Relaxed point defects in Li17Zn15N16 (I-43m)

Each is one defect in a periodic cell, named by the atoms that it adds and removes. Nearby atoms may have rearranged, and its site needn't be the most stable one. Unless it was free, the lattice is the bulk crystal's, which may come from another functional.

One N vacancy (Li34N31Zn30), relaxed in r2SCAN:
95
Lattice="0 0 -9.71 0 9.71 0 9.71 0 0" pbc="T T T"
Li 9.662 2.357 -9.7
Li 7.33 4.843 -9.704
Li 4.843 7.33 -9.704
Zn 7.291 7.291 -9.691
Li 2.357 9.662 -9.7
N 6.06 1.218 -8.499
N 1.263 1.263 -8.475
N 8.503 3.636 -8.503
N 6.038 6.038 -8.495
N 1.218 6.06 -8.499
N 3.636 8.503 -8.503
N 8.469 8.469 -8.472
Li 0.001 0.001 -7.362
Zn 2.425 0.036 -7.288
Zn 0.036 2.425 -7.288
Li 7.362 2.41 -7.313
Zn 7.269 4.82 -7.278
Li 9.649 4.848 -7.29
Zn 4.82 7.269 -7.278
Li 7.257 7.257 -7.257
Zn 9.67 7.297 -7.275
Li 2.41 7.362 -7.313
Li 4.848 9.649 -7.29
Zn 7.297 9.67 -7.275
Zn 5.008 2.303 -7.153
Li 2.433 2.433 -7.233
Li 4.876 4.876 -7.158
Zn 2.303 5.008 -7.153
N 3.654 1.231 -6.077
N 8.51 1.212 -6.079
N 6.081 3.615 -6.098
N 1.231 3.654 -6.077
N 3.615 6.081 -6.098
N 8.485 6.055 -6.068
N 1.212 8.51 -6.079
N 6.055 8.485 -6.068
Zn 0.002 0.002 -4.852
Li 2.429 0.003 -4.853
Li 0.003 2.429 -4.853
Zn 7.285 2.421 -4.877
Li 4.854 4.854 -4.861
Li 7.199 4.855 -4.854
Li 4.855 7.199 -4.854
Zn 2.421 7.285 -4.877
Zn 2.44 2.44 -4.827
Li 4.855 2.529 -4.803
Li 2.529 4.855 -4.803
Zn 9.704 4.868 -4.848
Zn 7.274 7.274 -4.824
Li 9.701 7.29 -4.847
Zn 4.868 9.704 -4.848
Li 7.29 9.701 -4.847
N 1.214 1.214 -3.642
N 6.057 1.224 -3.645
N 3.62 3.62 -3.618
N 8.493 3.648 -3.648
N 1.224 6.057 -3.645
N 6.088 6.088 -3.622
N 3.648 8.493 -3.648
N 8.504 8.504 -3.636
Li 4.853 4.853 -2.577
Li 2.411 2.411 -2.46
Li 4.853 0.003 -2.428
Zn 7.287 0.034 -2.419
Zn 4.823 2.438 -2.433
Zn 9.674 2.404 -2.426
Li 7.26 2.452 -2.45
Zn 2.438 4.823 -2.433
Li 0.003 4.853 -2.428
Zn 7.285 4.901 -2.442
Zn 0.034 7.287 -2.419
Li 2.452 7.26 -2.45
Zn 4.901 7.285 -2.442
Li 7.314 7.314 -2.411
Zn 2.404 9.674 -2.426
Li 9.7 9.7 -2.343
N 3.636 1.223 -1.192
N 8.47 1.241 -1.231
N 1.223 3.636 -1.192
N 6.049 3.647 -1.203
N 3.647 6.049 -1.203
N 8.506 6.068 -1.2
N 1.241 8.47 -1.231
N 6.068 8.506 -1.2
Zn 2.319 2.319 -0.087
Zn 4.96 4.96 -0.126
Li 0.003 0.003 -0.014
Li 4.89 2.394 -0.026
Zn 7.291 2.418 -0.03
Li 2.394 4.89 -0.026
Zn 9.708 4.857 0.001
Zn 2.418 7.291 -0.03
Li 9.705 7.377 -0.001
Zn 4.857 9.708 0.001
Li 7.377 9.705 -0.001
